Relaxed crystal structures

Ca7Sb3ON (I4mm), relaxed in r2SCAN+rVV10:
{"group": "I4mm", "cell": {"a": 4.745, "c": 25.844}, "sites": [["Ca", "2a", 0, 0, 0], ["Ca", "2a", 0, 0, 0.1901], ["Ca", "2a", 0, 0, 0.7976], ["Ca", "4b", 0, 0.5, 0.0938], ["Ca", "4b", 0, 0.5, 0.9011], ["Sb", "2a", 0, 0, 0.4933], ["Sb", "2a", 0, 0, 0.6783], ["Sb", "2a", 0, 0, 0.3168], ["N", "2a", 0, 0, 0.0892], ["O", "2a", 0, 0, 0.9028]]}

Ca5SiSb2 (Pnma), relaxed in r2SCAN+rVV10:
{"group": "Pnma", "cell": {"a": 12.82, "b": 9.36, "c": 7.979}, "sites": [["Ca", "8d", 0.083, 0.0254, 0.6674], ["Ca", "4c", 0.2158, 0.25, 0.3199], ["Ca", "4c", 0.3071, 0.25, 0.8436], ["Ca", "4c", 0.4997, 0.25, 0.4473], ["Sb", "8d", 0.1696, 0.9951, 0.0455], ["Si", "4c", 0.994, 0.25, 0.4467]]}

Ca5SnSb2 (Pnma), no spin, relaxed in r2SCAN+rVV10:
{"group": "Pnma", "cell": {"a": 13.168, "b": 9.572, "c": 8.069}, "sites": [["Ca", "8d", 0.0946, 0.0257, 0.664], ["Ca", "4c", 0.2221, 0.25, 0.3073], ["Ca", "4c", 0.3052, 0.25, 0.829], ["Ca", "4c", 0.5005, 0.25, 0.4579], ["Sb", "8d", 0.1702, 0.9964, 0.0366], ["Sn", "4c", 0.9947, 0.25, 0.4462]]}

Ca5Sb3 (Pnma), no spin, relaxed in r2SCAN+rVV10:
{"group": "Pnma", "cell": {"a": 12.595, "b": 9.534, "c": 8.225}, "sites": [["Ca", "8d", 0.0791, 0.0393, 0.6909], ["Ca", "4c", 0.2266, 0.25, 0.3211], ["Ca", "4c", 0.2937, 0.25, 0.8457], ["Ca", "4c", 0.5039, 0.25, 0.4634], ["Sb", "8d", 0.1711, 0.9897, 0.0593], ["Sb", "4c", 0.9858, 0.25, 0.4268]]}

Ca7Sb3ON (Cmcm), relaxed in r2SCAN+rVV10:
{"group": "Cmcm", "cell": {"a": 6.709, "b": 25.769, "c": 6.711}, "sites": [["Ca", "4c", 0, 0.2514, 0.25], ["Ca", "4c", 0, 0.4446, 0.25], ["Ca", "4c", 0, 0.0523, 0.25], ["Ca", "16h", 0.2481, 0.3462, 0.4986], ["Sb", "4c", 0, 0.7501, 0.25], ["Sb", "4c", 0, 0.9306, 0.25], ["Sb", "4c", 0, 0.5691, 0.25], ["N", "4c", 0, 0.3431, 0.25], ["O", "4c", 0, 0.1572, 0.25]]}

Ca7Sb3ON (Cmmm), relaxed in r2SCAN+rVV10:
{"group": "Cmmm", "cell": {"a": 6.709, "b": 25.811, "c": 6.708}, "sites": [["Ca", "2a", 0, 0, 0], ["Ca", "2c", 0.5, 0, 0.5], ["Ca", "4i", 0, 0.1945, 0], ["Ca", "4j", 0, 0.3016, 0.5], ["Ca", "16r", 0.2476, 0.0961, 0.2469], ["Sb", "2b", 0.5, 0, 0], ["Sb", "2d", 0, 0, 0.5], ["Sb", "4i", 0, 0.3191, 0], ["Sb", "4j", 0, 0.1805, 0.5], ["N", "4i", 0, 0.0942, 0], ["O", "4j", 0, 0.4093, 0.5]]}
